Relaxed structures: R-3m Bi4Se3(0001) on Fm-3m ThGe(100)

6 cells of Bi4Se3(0001) on 5 of ThGe(100), with [1-210] along [011]; the film is strained by +0.5% and −3.3% in the plane and +2.8% along its normal. The learned potential PET-MAD placed the film on the substrate, for up to three pairs of terminations. DFT then relaxed up to 6 Å on each side of the interface, with the rest of the substrate held and the rest of the film rigid, and the same atoms of each slab alone.

The interface (24 Bi, 20 Ge, 18 Se and 20 Th atoms), relaxed in r2SCAN+rVV10:
82
Lattice="4.2951 0 0 0 21.4755 0 0 0 38.4" pbc="T T F"
Ge 0.007 0 7.577
Ge 0.007 4.295 7.577
Ge 0.007 8.59 7.577
Ge 0.007 12.885 7.577
Ge 0.007 17.18 7.577
Th 2.153 2.148 7.745
Th 2.153 6.444 7.745
Th 2.153 10.739 7.745
Th 2.153 15.034 7.745
Th 2.153 19.329 7.745
Th 0.002 0.004 10.695
Ge 2.146 2.153 10.677
Th 0.002 4.299 10.695
Ge 2.146 6.448 10.677
Th 0.002 8.595 10.695
Ge 2.146 10.743 10.677
Th 0.002 12.89 10.695
Ge 2.146 15.039 10.677
Th 0.002 17.185 10.695
Ge 2.146 19.334 10.677
Ge 4.258 0.027 13.714
Th 2.118 2.178 13.662
Th 2.114 6.492 13.72
Ge 4.253 8.629 13.709
Th 2.105 10.777 13.735
Th 2.1 15.018 13.682
Ge 4.235 17.183 13.698
Th 2.098 19.331 13.658
Ge 4.267 4.327 13.767
Ge 4.244 12.899 13.756
Ge 2.071 19.334 16.533
Ge 2.099 2.358 16.566
Ge 1.968 15.008 16.615
Ge 2.083 6.577 16.711
Ge 2.061 10.782 16.731
Th 4.172 17.059 16.739
Th 4.286 0.087 16.767
Th 4.208 8.699 16.783
Th 4.245 4.529 16.872
Th 4.17 12.935 16.962
Se 0.795 19.173 18.586
Se 2.161 1.153 18.66
Se 3.545 15.316 19.247
Se 1.064 4.683 19.712
Se 3.383 8.525 19.739
Se 1.222 12.221 19.726
Bi 0.088 21.469 20.919
Bi 1.307 14.754 21.111
Bi 2.248 19.212 21.069
Bi 1.077 7.197 21.234
Bi 3.501 3.272 21.3
Bi 3.458 11.018 21.315
Se 1.212 9.75 23.031
Se 3.405 6.229 23.127
Se 3.491 13.382 23.101
Se 1.182 2.681 23.24
Se 1.207 16.962 23.255
Se 3.405 20.591 23.392
Bi 3.375 1.49 25.053
Bi 1.228 5.069 25.053
Bi 3.375 8.648 25.053
Bi 1.228 12.227 25.053
Bi 3.375 15.807 25.053
Bi 1.228 19.386 25.053
Se 1.23 0.34 26.582
Se 3.377 3.92 26.582
Se 1.23 7.499 26.582
Se 3.377 11.078 26.582
Se 1.23 14.657 26.582
Se 3.377 18.237 26.582
Bi 1.217 2.8 29.273
Bi 3.365 6.379 29.273
Bi 1.217 9.958 29.273
Bi 3.365 13.538 29.273
Bi 1.217 17.117 29.273
Bi 3.365 20.696 29.273
Bi 3.366 1.646 31.055
Bi 1.218 5.225 31.055
Bi 3.366 8.805 31.055
Bi 1.218 12.384 31.055
Bi 3.366 15.963 31.055
Bi 1.218 19.542 31.055

The strained slab of R-3m Bi4Se3(0001) alone (24 Bi and 18 Se atoms), relaxed in r2SCAN+rVV10:
42
Lattice="4.2951 0 0 0 21.4755 0 0 0 25.6" pbc="T T F"
Se 2.886 1.485 7.146
Se 0.738 5.064 7.146
Se 2.886 8.643 7.146
Se 0.738 12.223 7.146
Se 2.886 15.801 7.146
Se 0.738 19.381 7.146
Bi 0.738 0.306 8.651
Bi 2.886 3.885 8.651
Bi 0.738 7.464 8.65
Bi 2.886 11.044 8.651
Bi 0.738 14.623 8.651
Bi 2.886 18.202 8.651
Se 0.738 2.746 10.56
Se 2.886 6.325 10.56
Se 0.738 9.905 10.56
Se 2.886 13.485 10.56
Se 0.738 17.063 10.56
Se 2.886 20.642 10.56
Bi 2.884 1.568 12.44
Bi 0.736 5.147 12.44
Bi 2.884 8.726 12.44
Bi 0.736 12.306 12.44
Bi 2.884 15.885 12.44
Bi 0.736 19.464 12.44
Se 0.739 0.418 13.97
Se 2.886 3.998 13.97
Se 0.739 7.577 13.97
Se 2.886 11.156 13.97
Se 0.739 14.736 13.97
Se 2.886 18.315 13.97
Bi 0.726 2.878 16.661
Bi 2.874 6.457 16.661
Bi 0.726 10.036 16.661
Bi 2.874 13.616 16.661
Bi 0.726 17.195 16.661
Bi 2.874 20.774 16.661
Bi 2.874 1.724 18.442
Bi 0.727 5.303 18.442
Bi 2.874 8.883 18.442
Bi 0.727 12.462 18.442
Bi 2.874 16.041 18.442
Bi 0.727 19.62 18.442

The interface (24 Bi, 20 Ge, 18 Se and 20 Th atoms), relaxed in r2SCAN+rVV10:
82
Lattice="4.2951 0 0 0 21.4755 0 0 0 38.4" pbc="T T F"
Ge 0.007 0 7.55
Ge 0.007 4.295 7.55
Ge 0.007 8.59 7.55
Ge 0.007 12.885 7.55
Ge 0.007 17.18 7.55
Th 2.153 2.148 7.718
Th 2.153 6.444 7.718
Th 2.153 10.739 7.718
Th 2.153 15.034 7.718
Th 2.153 19.329 7.718
Ge 2.146 2.153 10.65
Ge 2.146 6.448 10.65
Ge 2.146 10.743 10.65
Ge 2.146 15.039 10.65
Ge 2.146 19.334 10.65
Th 0.002 0.004 10.668
Th 0.002 4.299 10.668
Th 0.002 8.595 10.668
Th 0.002 12.89 10.668
Th 0.002 17.185 10.668
Ge 0.001 12.871 13.648
Th 2.149 2.144 13.65
Ge 0.001 4.295 13.689
Th 2.148 6.437 13.696
Ge 0.001 8.582 13.734
Th 2.148 10.716 13.66
Th 2.148 15.04 13.685
Ge 0.001 17.179 13.703
Th 2.148 19.323 13.681
Ge 0.001 21.47 13.661
Th 4.293 4.264 16.637
Th 0 12.923 16.599
Th 4.294 21.425 16.617
Ge 2.144 2.08 16.68
Th 0 8.555 16.737
Ge 2.146 10.788 16.669
Ge 2.147 15.022 16.738
Th 0 17.177 16.692
Ge 2.147 19.308 16.726
Ge 2.148 6.427 16.771
Bi 2.164 9.779 19.419
Bi 2.184 2.713 19.623
Bi 0.034 5.91 19.621
Bi 2.171 16.942 19.61
Bi 0.028 20.417 19.828
Bi 0.028 13.243 19.925
Bi 0.018 8.425 21.143
Bi 0.038 1.507 21.411
Bi 0.025 15.79 21.445
Bi 2.178 5.077 21.631
Bi 2.175 11.934 21.562
Bi 2.175 19.28 21.564
Se 2.173 0.278 24.085
Se 0.025 3.863 24.103
Se 2.172 7.447 24.083
Se 0.025 10.991 24.122
Se 2.173 14.57 24.056
Se 0.025 18.167 24.123
Bi 2.17 2.681 25.653
Bi 0.022 6.26 25.653
Bi 2.17 9.84 25.653
Bi 0.022 13.419 25.653
Bi 2.17 16.998 25.653
Bi 0.022 20.577 25.653
Se 0.028 1.531 27.502
Se 2.176 5.11 27.502
Se 0.028 8.689 27.502
Se 2.176 12.269 27.502
Se 0.028 15.848 27.502
Se 2.176 19.427 27.502
Bi 2.179 0.381 29.427
Bi 0.031 3.961 29.427
Bi 2.179 7.54 29.427
Bi 0.031 11.119 29.427
Bi 2.179 14.698 29.427
Bi 0.031 18.278 29.427
Se 2.18 2.792 30.924
Se 0.032 6.371 30.924
Se 2.18 9.95 30.924
Se 0.032 13.529 30.924
Se 2.18 17.109 30.924
Se 0.032 20.688 30.924

The strained slab of R-3m Bi4Se3(0001) alone (24 Bi and 18 Se atoms), relaxed in r2SCAN+rVV10:
42
Lattice="4.2951 0 0 0 21.4755 0 0 0 25.6" pbc="T T F"
Bi 2.169 2.508 7.178
Bi 0.022 6.087 7.178
Bi 2.169 9.667 7.178
Bi 0.022 13.246 7.178
Bi 2.169 16.825 7.178
Bi 0.022 20.404 7.178
Bi 0.022 1.349 8.927
Bi 2.169 4.928 8.927
Bi 0.022 8.508 8.927
Bi 2.169 12.087 8.927
Bi 0.022 15.666 8.927
Bi 2.169 19.245 8.927
Se 2.169 0.22 11.624
Se 0.021 3.8 11.624
Se 2.169 7.379 11.624
Se 0.021 10.958 11.624
Se 2.169 14.537 11.624
Se 0.021 18.117 11.624
Bi 2.166 2.634 13.169
Bi 0.019 6.213 13.169
Bi 2.166 9.792 13.169
Bi 0.019 13.371 13.169
Bi 2.166 16.951 13.169
Bi 0.019 20.53 13.169
Se 0.025 1.483 15.018
Se 2.172 5.062 15.018
Se 0.025 8.642 15.018
Se 2.172 12.221 15.018
Se 0.025 15.8 15.018
Se 2.172 19.38 15.018
Bi 2.175 0.334 16.943
Bi 0.028 3.913 16.943
Bi 2.175 7.492 16.943
Bi 0.028 11.071 16.943
Bi 2.175 14.651 16.943
Bi 0.028 18.23 16.943
Se 2.176 2.744 18.44
Se 0.029 6.323 18.44
Se 2.176 9.902 18.44
Se 0.029 13.482 18.44
Se 2.176 17.061 18.44
Se 0.029 20.64 18.44
